Relaxed surfaces of SnSiO3 (R-3)

Miller indices refer to the conventional cell with roughly a = 4.7 Å, c = 21.9 Å. A slab's termination, or an adsorbate's site, needn't be the most stable one. Unless it was free, the lattice is the bulk crystal's, which may come from another functional.

A (0001) slab (12 O, 4 Si and 4 Sn atoms), relaxed in r2SCAN+rVV10:
20
Lattice="4.6932 0 0 -2.3466 4.0644 0 0 0 25.6494" pbc="T T F"
Sn 0 0 7.137
O 1.742 0 8.349
O -0.871 1.509 8.349
O 1.475 2.556 8.349
Si 2.347 1.355 9.325
Si 0 2.71 9.327
O 2.95 0.001 10.302
O 0.872 1.509 10.302
O 3.217 2.555 10.302
Sn 0 0 11.511
Sn 0 2.71 14.138
O 1.476 0.155 15.348
O 3.821 1.201 15.348
O 1.743 2.709 15.348
Si 0 0 16.323
Si 2.347 1.355 16.324
O 3.218 0.154 17.3
O 0.871 1.201 17.3
O 2.951 2.71 17.3
Sn 0 2.71 18.513

A (0001) slab (18 O, 6 Si and 6 Sn atoms), relaxed in r2SCAN+rVV10 with the first 10 atoms held:
30
Lattice="4.6932 0 0 -2.3466 4.0644 0 0 0 32.6422" pbc="T T F"
Sn 0 2.71 14.133
O 1.476 0.156 15.344
O 3.82 1.2 15.344
O 1.744 2.708 15.344
Si 0 0 16.319
Si 2.347 1.355 16.323
O 3.22 0.155 17.298
O 0.871 1.199 17.298
O 2.949 2.711 17.298
Sn 0 2.71 18.509
Sn 0 0 7.137
O 1.742 0 8.349
O -0.871 1.509 8.349
O 1.475 2.556 8.349
Si 2.347 1.355 9.325
Si 0 2.71 9.327
O 2.95 0.001 10.302
O 0.872 1.509 10.302
O 3.217 2.555 10.302
Sn 0 0 11.511
Sn 2.347 1.355 21.131
O -0.604 1.354 22.341
O 1.476 2.865 22.341
O -0.872 3.91 22.341
Si 0 0 23.317
Si 0 2.71 23.316
O 0.605 1.355 24.293
O -1.475 2.863 24.293
O 0.871 3.911 24.293
Sn 2.347 1.355 25.505
